Relaxed structures: Fm-3m KF(100) on I-43m Li3NbO4(100)

5 cells of KF(100) on 1 of Li3NbO4(100), with [031] along [001]; the film is strained by +0.2% and +0.2% in the plane and +0.2% along its normal. The learned potential PET-MAD placed the film on the substrate, for up to three pairs of terminations. DFT then relaxed up to 6 Å on each side of the interface, with the rest of the substrate held and the rest of the film rigid, and the same atoms of each slab alone.

The interface (35 F, 35 K, 60 Li, 20 Nb and 80 O atoms), relaxed in r2SCAN+rVV10:
230
Lattice="8.3594 0 0 0 8.3594 0 0 0 51.2" pbc="T T F"
O 5.087 5.08 6.839
Li 3.192 0.909 6.938
O 5.178 1.194 6.904
Li 0.918 3.193 6.941
O 7.164 3.179 6.906
O 3.274 3.271 6.851
O 1.199 5.178 6.907
Li 7.44 5.166 6.936
O 3.184 7.162 6.903
Li 5.168 7.451 6.936
Li 7.304 1.058 6.96
Li 1.058 7.301 6.965
O 1.038 1.033 7.09
O 7.321 7.318 7.088
Nb 5.292 3.066 7.179
Nb 3.071 5.291 7.18
Nb 1.186 1.184 8.932
Nb 7.175 7.173 8.931
O 5.226 3.132 9.028
O 3.135 5.228 9.028
O 3.052 1.031 9.092
Li 5.063 0.999 9.111
O 1.033 3.051 9.09
Li 7.359 3.295 9.11
Li 1 5.065 9.108
O 7.325 5.308 9.091
O 5.309 7.326 9.091
Li 3.296 7.358 9.113
O 7.407 0.953 9.159
O 0.954 7.404 9.158
Li 3.157 3.155 9.278
Li 5.204 5.2 9.283
Li 5.197 3.16 11.043
Li 3.16 5.199 11.044
O 0.947 0.946 11.078
Li 3.287 1 11.13
Li 1.003 3.285 11.128
Li 7.357 5.072 11.131
Li 5.074 7.355 11.129
O 7.413 7.413 11.08
O 5.316 1.031 11.156
O 7.328 3.043 11.155
O 1.031 5.316 11.156
O 3.044 7.327 11.156
Nb 7.181 1.179 11.299
O 3.149 3.149 11.257
O 5.21 5.21 11.257
Nb 1.179 7.181 11.299
Nb 3.001 3.001 13.121
Nb 5.358 5.358 13.121
O 7.329 1.031 13.163
O 1.031 7.329 13.163
Li 5.191 0.886 13.289
O 3.149 1.137 13.269
O 1.137 3.149 13.269
O 5.133 3.227 13.347
Li 7.473 3.169 13.289
O 3.227 5.133 13.347
Li 0.886 5.191 13.289
O 7.222 5.21 13.269
O 5.21 7.222 13.269
Li 3.169 7.473 13.289
Li 1.011 1.011 13.414
Li 7.349 7.349 13.414
Li 7.349 1.011 15.186
Li 1.011 7.349 15.186
Li 3.169 0.886 15.311
O 5.21 1.137 15.331
O 7.222 3.149 15.331
Li 0.886 3.169 15.311
O 3.227 3.227 15.253
O 5.133 5.133 15.253
O 1.137 5.21 15.331
Li 7.473 5.191 15.311
O 3.149 7.222 15.331
Li 5.191 7.473 15.311
O 1.031 1.031 15.437
O 7.329 7.329 15.437
Nb 5.358 3.001 15.478
Nb 3.001 5.358 15.478
Nb 1.179 1.179 17.301
O 5.21 3.149 17.342
O 3.149 5.21 17.342
Nb 7.181 7.181 17.301
O 3.042 1.031 17.449
O 1.031 3.042 17.449
O 7.329 5.317 17.449
O 5.317 7.329 17.449
Li 5.066 1.011 17.469
O 7.406 0.953 17.526
Li 7.349 3.293 17.469
Li 1.011 5.066 17.469
Li 3.293 7.349 17.469
O 0.953 7.406 17.526
Li 3.169 3.169 17.593
Li 5.191 5.191 17.593
O 0.953 0.953 19.433
Li 5.191 3.169 19.366
Li 3.169 5.191 19.366
O 7.406 7.406 19.433
Li 3.293 1.011 19.49
O 5.317 1.031 19.51
O 7.329 3.042 19.51
Li 1.011 3.293 19.49
Li 7.349 5.066 19.49
O 1.031 5.317 19.51
O 3.042 7.329 19.51
Li 5.066 7.349 19.49
O 3.149 3.149 19.617
O 5.21 5.21 19.617
Nb 7.181 1.179 19.658
Nb 1.179 7.181 19.658
O 7.337 1.03 21.526
Nb 2.998 2.99 21.475
Nb 5.362 5.369 21.475
O 1.022 7.33 21.526
O 3.15 1.132 21.629
O 1.14 3.14 21.632
Li 7.501 3.168 21.65
Li 0.859 5.192 21.65
O 7.22 5.22 21.632
O 5.21 7.228 21.629
Li 5.198 0.874 21.653
O 5.136 3.234 21.693
O 3.224 5.126 21.693
Li 3.162 7.486 21.653
Li 1.011 0.997 21.802
Li 7.349 7.363 21.802
Li 7.392 0.995 23.633
O 3.223 3.217 23.603
O 5.137 5.143 23.603
Li 0.969 7.365 23.633
Li 3.134 0.885 23.696
O 5.225 1.141 23.677
Li 0.911 3.089 23.713
O 7.264 3.154 23.691
O 1.096 5.205 23.691
Li 7.449 5.27 23.714
O 3.135 7.219 23.677
Li 5.227 7.475 23.696
Nb 5.4 3.005 23.789
Nb 2.96 5.355 23.789
O 1.067 1.021 23.886
O 7.294 7.339 23.886
Li 3.166 3.1 25.593
O 5.227 3.18 25.635
O 3.133 5.179 25.635
Li 5.194 5.26 25.594
Li 5.088 1.043 25.682
Li 7.417 3.292 25.732
Li 0.943 5.064 25.732
Li 3.273 7.317 25.683
O 3.084 0.986 25.825
Nb 1.184 1.079 25.777
Nb 7.178 7.281 25.777
O 5.277 7.374 25.826
O 1.058 2.983 25.895
O 7.303 5.376 25.896
O 7.454 0.95 25.957
O 0.908 7.41 25.956
F 1.405 0.952 28.017
F 6.96 7.408 28.018
K 4.188 -0.001 28.358
K 2.495 3.452 28.413
K 5.875 4.909 28.415
K 7.375 1.761 28.523
K 0.993 6.598 28.521
F 4.902 2.438 28.687
F 0.005 4.18 28.705
F 3.467 5.922 28.686
F 4.188 0.001 31.084
K 1.689 0.86 31.09
F 7.535 1.617 31.149
F 2.495 3.328 31.142
F 5.879 5.033 31.142
F 0.84 6.744 31.149
K 6.687 7.501 31.092
K 5.009 2.525 31.187
K 0.008 4.181 31.196
K 3.365 5.837 31.186
K 4.189 0.001 33.785
F 1.681 0.837 33.785
K 7.532 1.673 33.785
F 5.025 2.509 33.785
K 2.517 3.345 33.785
F 0.009 4.181 33.785
K 5.86 5.017 33.785
F 3.353 5.853 33.785
K 0.845 6.689 33.785
F 6.696 7.524 33.785
F 4.189 0.001 36.428
K 1.681 0.837 36.428
F 7.532 1.673 36.428
K 5.025 2.509 36.428
F 2.517 3.345 36.428
K 0.009 4.181 36.428
F 5.86 5.017 36.428
K 3.353 5.853 36.428
F 0.845 6.689 36.428
K 6.696 7.524 36.428
K 4.189 0.001 39.071
F 1.681 0.837 39.071
K 7.532 1.673 39.071
F 5.025 2.509 39.071
K 2.517 3.345 39.071
F 0.009 4.181 39.071
K 5.86 5.017 39.071
F 3.353 5.853 39.071
K 0.845 6.689 39.071
F 6.696 7.524 39.071
F 4.189 0.005 41.728
K 1.69 0.845 41.715
F 7.533 1.677 41.728
K 5.034 2.517 41.715
F 2.517 3.349 41.728
K 0.018 4.189 41.715
F 5.861 5.021 41.728
K 3.362 5.861 41.715
F 0.846 6.693 41.728
K 6.706 7.532 41.715
F 1.679 0.836 44.34
F 5.022 2.508 44.34
F 0.007 4.18 44.34
F 3.351 5.852 44.34
F 6.694 7.524 44.34
K 4.188 0.002 44.361
K 7.532 1.673 44.361
K 2.516 3.345 44.361
K 5.86 5.017 44.361
K 0.845 6.689 44.361

The strained slab of Fm-3m KF(100) alone (35 F and 35 K atoms), relaxed in r2SCAN+rVV10:
70
Lattice="8.3594 0 0 0 8.3594 0 0 0 30.24" pbc="T T F"
K 4.194 0.005 7.183
F 1.682 0.841 7.206
K 7.536 1.674 7.19
F 5.029 2.511 7.206
K 2.518 3.347 7.185
F 0.012 4.184 7.206
K 5.868 5.022 7.187
F 3.355 5.857 7.209
K 0.852 6.694 7.189
F 6.702 7.528 7.207
F 4.193 0.005 9.825
K 1.688 0.842 9.838
F 7.536 1.677 9.828
K 5.028 2.51 9.839
F 2.521 3.349 9.825
K 0.015 4.184 9.842
F 5.863 5.02 9.826
K 3.362 5.859 9.839
F 0.849 6.693 9.828
K 6.702 7.527 9.838
K 4.197 0.003 12.481
F 1.69 0.839 12.481
K 7.541 1.675 12.481
F 5.033 2.511 12.481
K 2.526 3.347 12.481
F 0.018 4.183 12.481
K 5.869 5.019 12.481
F 3.361 5.855 12.481
K 0.854 6.69 12.481
F 6.705 7.526 12.481
F 4.197 0.003 15.124
K 1.69 0.839 15.124
F 7.541 1.675 15.124
K 5.033 2.511 15.124
F 2.526 3.347 15.124
K 0.018 4.183 15.124
F 5.869 5.019 15.124
K 3.361 5.855 15.124
F 0.854 6.69 15.124
K 6.705 7.526 15.124
K 4.197 0.003 17.767
F 1.69 0.839 17.767
K 7.541 1.675 17.767
F 5.033 2.511 17.767
K 2.526 3.347 17.767
F 0.018 4.183 17.767
K 5.869 5.019 17.767
F 3.361 5.855 17.767
K 0.854 6.69 17.767
F 6.705 7.526 17.767
F 4.198 0.007 20.424
K 1.699 0.847 20.411
F 7.542 1.679 20.424
K 5.043 2.518 20.411
F 2.526 3.351 20.424
K 0.027 4.19 20.411
F 5.87 5.023 20.424
K 3.371 5.862 20.411
F 0.854 6.695 20.424
K 6.714 7.534 20.411
F 1.688 0.838 23.036
F 5.031 2.51 23.036
F 0.016 4.182 23.036
F 3.359 5.854 23.036
F 6.703 7.526 23.036
K 4.197 0.003 23.057
K 7.541 1.675 23.057
K 2.525 3.347 23.057
K 5.869 5.019 23.057
K 0.853 6.691 23.057
